Relaxed structures from a DFT study of Pd on Si's site in Si (Fd-3m)

They can include metastable forms and reference structures, such as a clean host or a free molecule. Learned potentials proposed many of the starting structures, and made any amorphous part.

A periodic cell (PdSi215), relaxed in HSE06:
216
Lattice="16.3327 0 0 0 0 16.3327 0 -16.3327 0" pbc="T T T"
Si 0.676 -15.658 0.693
Si 6.141 -15.657 0.695
Si 11.554 -15.656 0.683
Si 3.406 -12.928 0.69
Si 8.856 -12.929 0.671
Si 14.277 -12.928 0.69
Si 0.677 -10.195 0.689
Si 6.131 -10.202 0.679
Si 11.564 -10.208 0.671
Si 3.404 -7.479 0.672
Si 8.846 -7.487 0.679
Si 14.288 -7.484 0.673
Si 0.677 -4.782 0.684
Si 6.125 -4.769 0.676
Si 11.568 -4.765 0.681
Si 3.406 -2.059 0.696
Si 14.281 -2.051 0.689
Si 8.85 -2.044 0.677
Si 4.773 -14.291 2.041
Si 10.201 -14.291 2.041
Si 15.643 -14.291 2.041
Si 2.042 -11.561 2.04
Si 7.499 -11.565 2.031
Si 12.916 -11.565 2.044
Si 4.769 -8.835 2.031
Si 10.208 -8.847 2.04
Si 15.648 -8.833 2.044
Si 2.044 -6.125 2.041
Si 7.486 -6.125 2.041
Si 12.931 -6.125 2.041
Si 10.208 -3.403 2.043
Si 15.648 -3.417 2.039
Si 2.042 -0.689 2.043
Si 12.916 -0.685 2.039
Si 4.769 -3.415 2.051
Si 7.499 -0.685 2.052
Si 3.407 -15.655 3.392
Si 8.856 -15.653 3.411
Si 14.277 -15.655 3.392
Si 0.676 -12.925 3.39
Si 6.141 -12.926 3.388
Si 11.554 -12.927 3.4
Si 3.406 -10.192 3.387
Si 8.85 -10.206 3.405
Si 14.281 -10.199 3.394
Si 0.677 -7.468 3.399
Si 6.125 -7.481 3.407
Si 11.568 -7.485 3.402
Si 3.404 -4.771 3.411
Si 8.846 -4.763 3.404
Si 14.288 -4.766 3.41
Si 0.677 -2.055 3.394
Si 6.131 -2.048 3.404
Si 11.564 -2.042 3.412
Si 2.042 -14.288 4.739
Si 12.913 -14.294 4.748
Si 4.783 -11.551 4.728
Si 15.646 -11.561 4.744
Si 2.047 -8.821 4.74
Si 15.639 -0.693 4.737
Si 7.494 -14.285 4.758
Si 10.204 -11.567 4.774
Si 7.488 -8.843 4.766
Si 12.928 -8.843 4.768
Si 4.765 -6.125 4.777
Si 10.208 -6.123 4.764
Si 15.652 -6.118 4.777
Si 2.038 -3.405 4.764
Si 7.489 -3.403 4.772
Si 12.929 -3.402 4.77
Si 4.766 -0.681 4.755
Si 10.212 -0.679 4.781
Si 0.667 -15.66 6.075
Si 6.132 -15.652 6.105
Si 11.578 -15.65 6.139
Si 3.418 -12.909 6.065
Si 8.843 -12.93 6.135
Si 14.271 -12.922 6.088
Si 0.672 -10.172 6.074
Si 6.126 -10.207 6.123
Si 11.57 -10.205 6.132
Si 3.403 -7.489 6.135
Si 8.848 -7.481 6.127
Si 14.289 -7.484 6.133
Si 0.681 -4.755 6.139
Si 6.124 -4.757 6.136
Si 11.566 -4.762 6.13
Si 3.404 -2.037 6.114
Si 8.842 -2.039 6.138
Si 14.294 -2.039 6.128
Si 4.767 -14.266 7.432
Si 15.638 -14.295 7.416
Si 2.06 -11.522 7.388
Si 10.209 -14.291 7.493
Si 7.474 -11.57 7.495
Si 12.937 -11.574 7.484
Si 4.762 -8.86 7.496
Si 15.658 -8.851 7.484
Si 10.206 -8.845 7.49
Si 2.043 -6.123 7.493
Si 7.485 -6.123 7.492
Si 12.931 -6.118 7.492
Si 4.756 -3.389 7.491
Si 10.211 -3.398 7.494
Si 15.659 -3.382 7.501
Si 2.026 -0.662 7.452
Si 7.473 -0.671 7.491
Si 12.954 -0.671 7.503
Si 0.77 -12.966 8.656
Si 3.317 -15.529 8.757
Si 6.102 -12.938 8.847
Si 14.338 -10.254 8.846
Si 3.392 -10.234 8.844
Si 8.843 -10.211 8.849
Si 0.683 -7.491 8.849
Si 6.122 -7.491 8.849
Si 11.579 -7.494 8.849
Si 8.842 -15.65 8.852
Si 14.332 -15.634 8.855
Si 11.577 -12.932 8.85
Si 3.401 -4.757 8.852
Si 8.837 -4.751 8.851
Si 14.297 -4.754 8.851
Si 0.694 -2.008 8.857
Si 6.074 -1.99 8.857
Si 11.58 -2.034 8.851
Pd 1.924 -14.292 10.208
Si 7.472 -14.291 10.208
Si 12.946 -14.291 10.208
Si 4.669 -11.667 10.223
Si 15.749 -11.66 10.173
Si 10.209 -11.572 10.207
Si 2.043 -8.861 10.205
Si 7.459 -8.874 10.211
Si 12.956 -8.872 10.2
Si 4.763 -6.125 10.208
Si 10.207 -6.125 10.208
Si 15.655 -6.125 10.208
Si 2.043 -3.389 10.211
Si 7.459 -3.376 10.204
Si 12.956 -3.378 10.216
Si 10.209 -0.678 10.209
Si 4.669 -0.583 10.192
Si 15.749 -0.59 10.242
Si 11.577 -15.651 11.565
Si 6.102 -15.645 11.569
Si 8.842 -12.933 11.564
Si 14.332 -12.949 11.561
Si 6.074 -10.26 11.559
Si 0.694 -10.242 11.559
Si 11.58 -10.216 11.564
Si 3.401 -7.493 11.563
Si 8.837 -7.5 11.564
Si 14.297 -7.496 11.564
Si 0.683 -4.759 11.566
Si 6.122 -4.759 11.567
Si 11.579 -4.756 11.566
Si 3.392 -2.016 11.571
Si 8.843 -2.039 11.567
Si 14.338 -1.996 11.569
Si 3.317 -13.054 11.658
Si 0.769 -15.617 11.76
Si 10.209 -14.292 12.922
Si 7.473 -11.579 12.924
Si 12.954 -11.579 12.913
Si 4.756 -8.861 12.924
Si 10.211 -8.853 12.922
Si 15.659 -8.868 12.915
Si 2.042 -6.127 12.923
Si 7.485 -6.127 12.924
Si 12.931 -6.132 12.923
Si 4.762 -3.39 12.92
Si 10.206 -3.405 12.925
Si 15.658 -3.399 12.932
Si 7.474 -0.68 12.921
Si 12.937 -0.676 12.932
Si 4.766 -14.317 12.983
Si 15.637 -14.288 13
Si 2.025 -11.588 12.964
Si 2.06 -0.729 13.028
Si 8.843 -15.653 14.28
Si 14.27 -15.661 14.327
Si 0.667 -12.923 14.341
Si 6.131 -12.931 14.31
Si 11.578 -12.932 14.277
Si 3.404 -10.213 14.301
Si 8.842 -10.211 14.278
Si 14.294 -10.211 14.288
Si 0.681 -7.495 14.277
Si 6.124 -7.493 14.28
Si 11.566 -7.488 14.286
Si 3.403 -4.761 14.281
Si 8.848 -4.769 14.288
Si 14.289 -4.766 14.282
Si 0.672 -2.079 14.341
Si 6.126 -2.043 14.292
Si 11.57 -2.045 14.284
Si 3.418 -15.674 14.35
Si 10.212 -11.571 15.635
Si 7.488 -8.847 15.644
Si 12.929 -8.848 15.645
Si 4.765 -6.125 15.638
Si 15.652 -6.132 15.639
Si 7.488 -3.407 15.65
Si 12.928 -3.407 15.648
Si 10.204 -0.683 15.642
Si 2.042 -14.295 15.677
Si 7.494 -14.297 15.657
Si 12.913 -14.289 15.667
Si 4.766 -11.569 15.661
Si 15.639 -11.557 15.679
Si 2.038 -8.845 15.652
Si 10.208 -6.127 15.651
Si 2.047 -3.429 15.675
Si 4.783 -0.699 15.687
Si 15.646 -0.689 15.672

A periodic cell (PdSi215, charge +2), relaxed in HSE06:
216
Lattice="16.3327 0 0 0 0 16.3327 0 -16.3327 0" pbc="T T T"
Si 6.124 -15.653 0.683
Si 11.568 -15.684 0.681
Si 0.681 -15.621 0.681
Si 3.41 -12.924 0.687
Si 8.844 -12.933 0.678
Si 14.322 -12.93 0.681
Si 0.687 -10.201 0.687
Si 6.125 -10.207 0.681
Si 11.571 -10.206 0.678
Si 3.403 -7.485 0.681
Si 8.845 -7.487 0.681
Si 14.291 -7.486 0.683
Si 0.677 -4.767 0.678
Si 6.123 -4.765 0.681
Si 11.562 -4.771 0.687
Si 3.405 -2.039 0.678
Si 8.839 -2.049 0.687
Si 14.259 -2.042 0.681
Si 4.765 -14.291 2.043
Si 10.209 -14.28 2.041
Si 2.043 -11.568 2.044
Si 7.485 -11.568 2.043
Si 12.918 -11.57 2.041
Si 4.764 -8.846 2.043
Si 10.206 -8.847 2.043
Si 15.652 -8.845 2.043
Si 2.043 -6.126 2.043
Si 7.484 -6.126 2.043
Si 12.929 -6.127 2.043
Si 4.764 -3.405 2.043
Si 10.206 -3.405 2.044
Si 15.663 -3.402 2.041
Si 2.04 -0.692 2.041
Si 7.483 -0.681 2.043
Si 15.652 -14.291 2.061
Si 12.929 -0.681 2.061
Si 8.85 -15.659 3.4
Si 14.291 -15.653 3.414
Si 3.399 -15.646 3.4
Si 0.687 -12.924 3.41
Si 6.125 -12.93 3.404
Si 11.571 -12.933 3.405
Si 3.404 -10.207 3.405
Si 8.847 -10.208 3.403
Si 14.297 -10.212 3.4
Si 0.68 -7.485 3.404
Si 6.124 -7.486 3.403
Si 11.568 -7.487 3.404
Si 3.402 -4.764 3.403
Si 8.845 -4.766 3.405
Si 14.284 -4.761 3.4
Si 0.677 -2.039 3.405
Si 6.124 -2.042 3.404
Si 11.562 -2.049 3.41
Si 2.042 -14.291 4.766
Si 7.488 -14.29 4.762
Si 12.929 -14.291 4.77
Si 4.764 -11.568 4.765
Si 10.206 -11.568 4.765
Si 15.652 -11.568 4.766
Si 2.042 -8.846 4.765
Si 7.485 -8.847 4.764
Si 12.928 -8.85 4.762
Si 4.764 -6.126 4.764
Si 10.207 -6.126 4.765
Si 15.654 -6.123 4.762
Si 2.043 -3.405 4.765
Si 7.484 -3.404 4.765
Si 12.929 -3.404 4.766
Si 4.761 -0.683 4.762
Si 10.206 -0.681 4.766
Si 15.652 -0.682 4.77
Si 0.682 -15.653 6.125
Si 6.124 -15.653 6.125
Si 11.566 -15.653 6.125
Si 3.403 -12.93 6.126
Si 8.845 -12.93 6.124
Si 14.291 -12.928 6.125
Si 0.68 -10.207 6.126
Si 6.124 -10.208 6.125
Si 11.568 -10.207 6.124
Si 3.403 -7.486 6.125
Si 8.846 -7.486 6.125
Si 14.291 -7.486 6.125
Si 0.68 -4.765 6.124
Si 6.124 -4.765 6.125
Si 11.568 -4.765 6.126
Si 3.403 -2.042 6.124
Si 8.845 -2.042 6.126
Si 14.291 -2.044 6.125
Si 4.761 -14.29 7.489
Si 10.206 -14.291 7.484
Si 15.652 -14.291 7.481
Si 2.043 -11.568 7.486
Si 7.484 -11.568 7.485
Si 12.929 -11.568 7.484
Si 4.764 -8.847 7.486
Si 10.207 -8.846 7.485
Si 15.654 -8.85 7.489
Si 2.042 -6.126 7.485
Si 7.485 -6.126 7.486
Si 12.928 -6.123 7.488
Si 4.764 -3.404 7.485
Si 10.206 -3.405 7.486
Si 15.652 -3.404 7.484
Si 2.042 -0.681 7.484
Si 7.488 -0.683 7.488
Si 12.929 -0.682 7.48
Si 14.291 -15.653 8.836
Si 0.677 -12.933 8.845
Si 6.123 -12.93 8.846
Si 11.562 -12.924 8.84
Si 3.402 -10.208 8.847
Si 8.845 -10.207 8.845
Si 0.68 -7.487 8.846
Si 6.124 -7.486 8.847
Si 11.568 -7.485 8.846
Si 3.404 -4.766 8.845
Si 8.847 -4.764 8.847
Si 0.687 -2.049 8.84
Si 6.125 -2.042 8.846
Si 11.571 -2.039 8.845
Si 3.399 -15.659 8.85
Si 8.85 -15.646 8.85
Si 14.284 -10.212 8.85
Si 14.297 -4.761 8.85
Si 2.04 -14.28 10.209
Si 7.483 -14.291 10.207
Si 12.929 -14.291 10.189
Si 4.764 -11.568 10.207
Si 10.206 -11.568 10.207
Si 15.663 -11.571 10.209
Si 2.043 -8.847 10.207
Si 7.484 -8.846 10.207
Si 12.929 -8.845 10.207
Si 4.764 -6.126 10.207
Si 10.206 -6.126 10.207
Si 15.652 -6.127 10.207
Si 2.043 -3.405 10.207
Si 7.485 -3.405 10.207
Si 12.918 -3.402 10.209
Si 4.765 -0.681 10.207
Si 10.209 -0.692 10.209
Si 15.652 -0.681 10.189
Si 0.68 -15.684 11.569
Si 6.124 -15.653 11.567
Si 11.568 -15.621 11.569
Si 3.405 -12.933 11.572
Si 8.839 -12.924 11.563
Si 14.259 -12.93 11.569
Si 0.677 -10.206 11.572
Si 6.123 -10.207 11.569
Si 11.562 -10.201 11.563
Si 3.403 -7.487 11.569
Si 8.845 -7.485 11.569
Si 14.291 -7.486 11.567
Si 0.687 -4.771 11.563
Si 6.125 -4.765 11.569
Si 11.571 -4.767 11.572
Si 3.41 -2.049 11.563
Si 8.844 -2.039 11.572
Si 14.322 -2.043 11.569
Si 4.769 -14.291 12.93
Si 10.188 -14.291 12.93
Si 15.679 -14.264 12.903
Si 2.04 -11.571 12.919
Si 7.483 -11.568 12.93
Si 12.929 -11.55 12.93
Si 4.761 -8.85 12.928
Si 10.206 -8.845 12.93
Si 15.652 -8.842 12.93
Si 2.042 -6.127 12.93
Si 7.488 -6.123 12.928
Si 12.929 -6.131 12.93
Si 4.765 -3.404 12.93
Si 10.209 -3.402 12.919
Si 15.652 -3.422 12.93
Si 2.06 -0.681 12.93
Si 7.48 -0.682 12.93
Si 12.902 -0.708 12.903
Si 3.413 -15.653 14.291
Si 8.835 -15.653 14.291
Pd 14.291 -15.653 14.291
Si 0.681 -12.93 14.323
Si 6.124 -12.928 14.291
Si 11.568 -12.93 14.26
Si 3.399 -10.212 14.298
Si 8.85 -10.212 14.285
Si 14.291 -10.197 14.291
Si 0.682 -7.486 14.291
Si 6.124 -7.486 14.291
Si 11.566 -7.486 14.291
Si 3.399 -4.761 14.285
Si 8.85 -4.761 14.298
Si 14.291 -4.775 14.291
Si 0.681 -2.043 14.26
Si 6.124 -2.044 14.291
Si 11.568 -2.042 14.323
Si 2.06 -14.291 15.653
Si 7.48 -14.291 15.653
Si 12.902 -14.264 15.68
Si 4.765 -11.568 15.653
Si 10.209 -11.57 15.664
Si 15.652 -11.55 15.653
Si 2.042 -8.845 15.653
Si 7.488 -8.85 15.654
Si 12.929 -8.842 15.653
Si 4.761 -6.123 15.654
Si 10.206 -6.127 15.653
Si 15.652 -6.131 15.653
Si 2.04 -3.402 15.664
Si 7.483 -3.404 15.653
Si 12.929 -3.422 15.653
Si 4.769 -0.682 15.653
Si 10.188 -0.681 15.653
Si 15.679 -0.708 15.68

A periodic cell (PdSi215, charge -1, net moment 1 μB), relaxed in HSE06:
216
Lattice="16.3327 0 0 0 0 16.3327 0 -16.3327 0" pbc="T T T"
Si 6.125 -15.652 0.681
Si 0.678 -15.65 0.68
Si 11.565 -15.649 0.688
Si 3.398 -12.927 0.674
Si 8.847 -12.93 0.681
Si 14.289 -12.919 0.687
Si 0.677 -10.207 0.665
Si 6.123 -10.209 0.678
Si 11.57 -10.206 0.682
Si 3.399 -7.491 0.672
Si 8.846 -7.486 0.681
Si 14.292 -7.491 0.679
Si 0.679 -4.769 0.679
Si 6.12 -4.767 0.676
Si 11.569 -4.771 0.688
Si 3.401 -2.043 0.678
Si 8.828 -2.046 0.699
Si 14.289 -2.043 0.684
Si 4.762 -14.286 2.035
Si 10.209 -14.286 2.048
Si 15.652 -14.285 2.042
Si 2.04 -11.56 2.032
Si 7.486 -11.569 2.042
Si 15.652 -8.854 2.042
Si 4.763 -8.846 2.039
Si 10.209 -8.846 2.045
Si 2.04 -6.133 2.037
Si 7.486 -6.123 2.042
Si 12.932 -6.133 2.046
Si 4.763 -3.404 2.038
Si 10.208 -3.404 2.045
Si 15.652 -3.406 2.042
Si 2.041 -0.679 2.039
Si 7.486 -0.677 2.042
Si 12.93 -0.679 2.045
Si 12.931 -11.56 2.051
Si 8.847 -15.652 3.403
Si 14.294 -15.65 3.403
Si 3.407 -15.649 3.395
Si 0.682 -12.919 3.396
Si 6.125 -12.93 3.403
Si 11.574 -12.927 3.409
Si 3.402 -10.206 3.401
Si 8.849 -10.209 3.405
Si 14.295 -10.207 3.418
Si 0.68 -7.491 3.404
Si 6.126 -7.486 3.402
Si 11.573 -7.491 3.411
Si 3.402 -4.771 3.395
Si 8.851 -4.767 3.407
Si 14.293 -4.769 3.404
Si 0.683 -2.043 3.399
Si 6.143 -2.046 3.384
Si 11.571 -2.043 3.405
Si 4.804 -0.675 4.724
Si 2.044 -14.281 4.751
Si 7.493 -14.286 4.765
Si 12.933 -14.293 4.77
Si 4.764 -11.567 4.763
Si 10.214 -11.565 4.77
Si 15.652 -11.58 4.778
Si 2.04 -8.851 4.769
Si 7.489 -8.846 4.765
Si 12.937 -8.841 4.781
Si 4.763 -6.127 4.764
Si 10.215 -6.125 4.771
Si 15.659 -6.122 4.767
Si 2.049 -3.405 4.754
Si 7.49 -3.404 4.764
Si 12.937 -3.402 4.764
Si 10.205 -0.682 4.761
Si 15.657 -0.679 4.76
Si 11.564 -15.656 6.12
Si 0.698 -15.649 6.108
Si 6.132 -15.649 6.121
Si 14.306 -12.961 6.147
Si 3.404 -12.928 6.124
Si 8.854 -12.927 6.13
Si 0.68 -10.213 6.135
Si 6.126 -10.206 6.125
Si 11.581 -10.215 6.137
Si 3.399 -7.484 6.128
Si 8.856 -7.491 6.128
Si 14.296 -7.469 6.142
Si 6.132 -4.771 6.125
Si 11.575 -4.758 6.131
Si 0.679 -4.748 6.129
Si 3.472 -2.052 6.056
Si 8.849 -2.043 6.127
Si 14.296 -2.04 6.123
Si 2.155 -0.665 7.372
Si 15.644 -14.36 7.519
Si 4.776 -14.281 7.484
Si 10.214 -14.294 7.489
Si 2.031 -11.587 7.496
Si 7.495 -11.56 7.487
Si 12.94 -11.588 7.496
Si 4.758 -8.851 7.488
Si 10.226 -8.841 7.493
Si 15.653 -8.844 7.494
Si 2.041 -6.113 7.486
Si 7.49 -6.133 7.487
Si 12.954 -6.084 7.51
Si 4.774 -3.405 7.478
Si 10.208 -3.402 7.493
Si 15.696 -3.34 7.499
Si 7.489 -0.679 7.486
Si 12.922 -0.687 7.478
Si 0.791 -1.903 8.733
Si 8.847 -15.65 8.85
Si 3.418 -15.649 8.83
Si 6.131 -12.919 8.845
Si 3.393 -10.213 8.848
Si 6.123 -7.491 8.847
Si 8.848 -4.769 8.849
Si 3.397 -4.747 8.848
Si 6.128 -2.043 8.845
Si 14.33 -15.786 8.884
Si 0.676 -12.971 8.852
Si 11.592 -12.961 8.862
Si 8.863 -10.207 8.85
Si 14.297 -10.217 8.853
Si 0.676 -7.47 8.851
Si 11.586 -7.469 8.851
Si 14.312 -4.691 8.868
Si 11.567 -2.039 8.851
Si 2.008 -14.36 10.216
Si 12.964 -14.361 10.2
Si 7.486 -14.285 10.208
Si 4.75 -11.58 10.209
Si 10.222 -11.58 10.207
Si 15.652 -11.594 10.208
Si 7.486 -8.854 10.208
Si 2.033 -8.844 10.207
Si 12.939 -8.844 10.209
Si 4.76 -6.121 10.2
Si 10.212 -6.121 10.215
Si 15.652 -6.093 10.208
Si 7.486 -3.406 10.208
Si 2.027 -3.338 10.164
Pd 15.653 -0.883 10.209
Si 4.767 -0.679 10.203
Si 10.205 -0.679 10.213
Si 12.944 -3.339 10.252
Si 0.643 -15.784 11.532
Si 0.659 -4.691 11.548
Si 6.125 -15.65 11.566
Si 11.553 -15.649 11.586
Si 3.38 -12.961 11.554
Si 14.296 -12.971 11.564
Si 8.84 -12.919 11.571
Si 0.674 -10.217 11.563
Si 6.109 -10.207 11.565
Si 11.579 -10.213 11.568
Si 3.386 -7.469 11.564
Si 8.848 -7.491 11.568
Si 14.295 -7.47 11.565
Si 6.123 -4.768 11.567
Si 11.574 -4.748 11.568
Si 3.404 -2.039 11.564
Si 8.843 -2.043 11.571
Si 14.179 -1.902 11.681
Si 15.66 -14.359 12.898
Si 4.758 -14.293 12.927
Si 10.195 -14.281 12.932
Si 2.031 -11.588 12.92
Si 7.476 -11.56 12.929
Si 12.94 -11.587 12.92
Si 10.213 -8.851 12.928
Si 4.746 -8.841 12.923
Si 15.651 -8.844 12.921
Si 2.018 -6.083 12.906
Si 7.481 -6.133 12.928
Si 12.93 -6.113 12.93
Si 4.763 -3.402 12.923
Si 10.198 -3.405 12.938
Si 15.609 -3.339 12.916
Si 2.049 -0.686 12.938
Si 7.483 -0.679 12.93
Si 12.817 -0.665 13.044
Si 3.408 -15.655 14.296
Si 8.839 -15.649 14.295
Si 14.274 -15.649 14.307
Si 0.666 -12.96 14.269
Si 6.118 -12.927 14.286
Si 11.568 -12.928 14.292
Si 3.39 -10.215 14.279
Si 8.846 -10.206 14.291
Si 14.292 -10.213 14.281
Si 0.676 -7.469 14.274
Si 6.116 -7.491 14.287
Si 11.572 -7.484 14.288
Si 3.396 -4.757 14.285
Si 8.839 -4.771 14.291
Si 14.292 -4.748 14.286
Si 0.676 -2.039 14.293
Si 6.123 -2.043 14.289
Si 11.5 -2.052 14.36
Si 2.038 -14.293 15.646
Si 4.757 -11.565 15.646
Si 15.653 -11.58 15.638
Si 12.932 -8.851 15.647
Si 2.034 -8.841 15.634
Si 4.756 -6.125 15.645
Si 15.645 -6.121 15.648
Si 7.479 -14.286 15.651
Si 12.928 -14.281 15.665
Si 10.207 -11.567 15.653
Si 7.483 -8.846 15.651
Si 10.208 -6.127 15.652
Si 2.035 -3.402 15.652
Si 7.482 -3.404 15.652
Si 12.922 -3.405 15.662
Si 4.767 -0.682 15.655
Si 10.168 -0.674 15.692
Si 15.647 -0.679 15.656

A periodic cell (PdSi215, charge +2), relaxed in HSE06:
216
Lattice="16.3327 0 0 0 0 16.3327 0 -16.3327 0" pbc="T T T"
Si 0.679 -15.653 0.686
Si 6.125 -15.652 0.682
Si 11.571 -15.654 0.678
Si 3.403 -12.929 0.686
Si 8.844 -12.928 0.678
Si 14.29 -12.93 0.682
Si 0.68 -10.207 0.682
Si 6.126 -10.206 0.681
Si 11.568 -10.207 0.681
Si 3.404 -7.488 0.678
Si 8.847 -7.485 0.681
Si 14.29 -7.485 0.681
Si 0.678 -4.761 0.678
Si 6.125 -4.765 0.681
Si 11.568 -4.764 0.681
Si 3.402 -2.043 0.682
Si 8.847 -2.042 0.681
Si 14.289 -2.043 0.681
Si 4.765 -14.291 2.041
Si 10.207 -14.291 2.041
Si 15.649 -14.291 2.041
Si 2.041 -11.567 2.041
Si 7.486 -11.569 2.04
Si 12.929 -11.569 2.042
Si 4.763 -8.846 2.04
Si 10.207 -8.846 2.041
Si 15.651 -8.846 2.042
Si 2.041 -6.125 2.041
Si 7.486 -6.125 2.041
Si 12.929 -6.125 2.041
Si 4.763 -3.404 2.042
Si 10.207 -3.403 2.041
Si 15.651 -3.404 2.04
Si 2.041 -0.683 2.041
Si 7.486 -0.681 2.042
Si 12.928 -0.681 2.04
Si 3.403 -15.653 3.397
Si 8.844 -15.654 3.405
Si 14.29 -15.652 3.4
Si 0.679 -12.929 3.397
Si 6.125 -12.93 3.4
Si 11.571 -12.928 3.405
Si 3.402 -10.207 3.4
Si 8.847 -10.207 3.401
Si 14.289 -10.206 3.402
Si 0.678 -7.488 3.405
Si 6.125 -7.485 3.401
Si 11.568 -7.485 3.402
Si 3.404 -4.761 3.405
Si 8.847 -4.764 3.402
Si 14.29 -4.765 3.401
Si 0.68 -2.043 3.4
Si 6.126 -2.043 3.402
Si 11.568 -2.042 3.401
Si 2.041 -14.291 4.752
Si 7.482 -14.285 4.767
Si 12.933 -14.298 4.767
Si 4.77 -11.562 4.756
Si 10.208 -11.569 4.762
Si 15.655 -11.572 4.761
Si 2.048 -8.85 4.767
Si 7.487 -8.845 4.762
Si 12.93 -8.847 4.764
Si 4.763 -6.124 4.762
Si 10.207 -6.125 4.763
Si 15.651 -6.126 4.762
Si 2.035 -3.399 4.767
Si 7.485 -3.403 4.763
Si 12.928 -3.404 4.762
Si 4.76 -0.678 4.761
Si 10.207 -0.681 4.762
Si 15.645 -0.687 4.756
Si 0.68 -15.653 6.105
Si 6.123 -15.664 6.126
Si 11.566 -15.652 6.123
Si 3.403 -12.93 6.105
Si 8.849 -12.93 6.123
Si 14.292 -12.919 6.126
Si 0.668 -10.209 6.126
Si 6.126 -10.206 6.123
Si 11.568 -10.206 6.123
Si 3.402 -7.484 6.123
Si 8.847 -7.485 6.124
Si 14.289 -7.485 6.123
Si 0.68 -4.766 6.123
Si 6.126 -4.764 6.123
Si 11.568 -4.765 6.124
Si 3.414 -2.04 6.126
Si 8.847 -2.043 6.123
Si 14.289 -2.043 6.123
Si 4.764 -14.26 7.485
Si 10.207 -14.291 7.483
Si 15.651 -14.322 7.485
Si 2.072 -11.568 7.485
Si 7.493 -11.562 7.479
Si 12.927 -11.572 7.488
Si 4.77 -8.839 7.479
Si 10.208 -8.846 7.485
Si 15.654 -8.844 7.488
Si 2.041 -6.125 7.483
Si 7.486 -6.124 7.485
Si 12.928 -6.126 7.485
Si 4.76 -3.405 7.488
Si 10.207 -3.404 7.485
Si 15.645 -3.41 7.479
Si 2.01 -0.681 7.485
Si 7.488 -0.678 7.488
Si 12.922 -0.687 7.479
Si 3.43 -15.68 8.819
Si 8.852 -15.653 8.846
Si 14.271 -15.653 8.846
Si 0.653 -12.903 8.819
Si 6.143 -12.93 8.846
Si 11.563 -12.929 8.846
Si 3.403 -10.189 8.846
Si 8.849 -10.207 8.846
Si 14.292 -10.209 8.835
Si 0.679 -7.48 8.846
Si 6.125 -7.484 8.846
Si 11.571 -7.488 8.845
Si 3.403 -4.769 8.846
Si 8.844 -4.761 8.845
Si 14.29 -4.766 8.846
Si 0.68 -2.061 8.846
Si 6.123 -2.04 8.835
Si 11.566 -2.043 8.846
Pd 2.041 -14.291 10.208
Si 7.497 -14.291 10.208
Si 12.918 -14.291 10.208
Si 4.764 -11.568 10.176
Si 10.207 -11.567 10.208
Si 15.651 -11.568 10.239
Si 7.482 -8.85 10.201
Si 12.933 -8.85 10.214
Si 2.041 -8.836 10.208
Si 4.765 -6.125 10.208
Si 10.207 -6.125 10.208
Si 15.649 -6.125 10.208
Si 2.041 -3.414 10.208
Si 7.482 -3.399 10.214
Si 12.933 -3.399 10.201
Si 4.764 -0.681 10.239
Si 10.207 -0.683 10.208
Si 15.651 -0.681 10.176
Si 0.653 -15.68 11.596
Si 6.143 -15.653 11.569
Si 11.563 -15.653 11.569
Si 3.43 -12.903 11.596
Si 8.852 -12.929 11.569
Si 14.271 -12.93 11.569
Si 0.68 -10.189 11.569
Si 6.123 -10.209 11.58
Si 11.566 -10.207 11.569
Si 3.403 -7.48 11.569
Si 8.844 -7.488 11.571
Si 14.29 -7.484 11.569
Si 0.679 -4.769 11.569
Si 6.125 -4.766 11.569
Si 11.571 -4.761 11.571
Si 3.403 -2.061 11.569
Si 8.849 -2.043 11.569
Si 14.292 -2.04 11.58
Si 4.764 -14.323 12.93
Si 10.207 -14.291 12.932
Si 15.651 -14.26 12.93
Si 2.01 -11.568 12.93
Si 7.488 -11.572 12.927
Si 12.922 -11.562 12.936
Si 4.76 -8.844 12.927
Si 10.207 -8.846 12.93
Si 15.645 -8.84 12.936
Si 2.041 -6.125 12.932
Si 7.486 -6.126 12.93
Si 12.928 -6.124 12.93
Si 4.77 -3.41 12.936
Si 10.208 -3.404 12.93
Si 15.655 -3.405 12.927
Si 2.073 -0.681 12.93
Si 7.493 -0.687 12.936
Si 12.927 -0.678 12.927
Si 3.403 -15.653 14.31
Si 8.849 -15.652 14.292
Si 14.292 -15.664 14.29
Si 0.68 -12.93 14.31
Si 6.123 -12.919 14.29
Si 11.566 -12.93 14.292
Si 3.414 -10.209 14.29
Si 8.847 -10.206 14.292
Si 14.289 -10.206 14.292
Si 0.68 -7.484 14.292
Si 6.126 -7.485 14.292
Si 11.568 -7.485 14.292
Si 3.402 -4.766 14.292
Si 8.847 -4.765 14.292
Si 14.289 -4.764 14.292
Si 0.668 -2.04 14.29
Si 6.126 -2.043 14.292
Si 11.568 -2.043 14.292
Si 7.482 -14.298 15.649
Si 12.933 -14.285 15.649
Si 2.035 -8.85 15.649
Si 2.048 -3.399 15.649
Si 2.041 -14.291 15.663
Si 4.76 -11.572 15.654
Si 10.207 -11.569 15.653
Si 15.645 -11.562 15.659
Si 7.485 -8.847 15.652
Si 12.928 -8.845 15.654
Si 4.763 -6.126 15.653
Si 10.207 -6.125 15.652
Si 15.651 -6.124 15.653
Si 7.487 -3.404 15.654
Si 12.93 -3.402 15.652
Si 4.77 -0.687 15.659
Si 10.208 -0.681 15.653
Si 15.655 -0.678 15.654
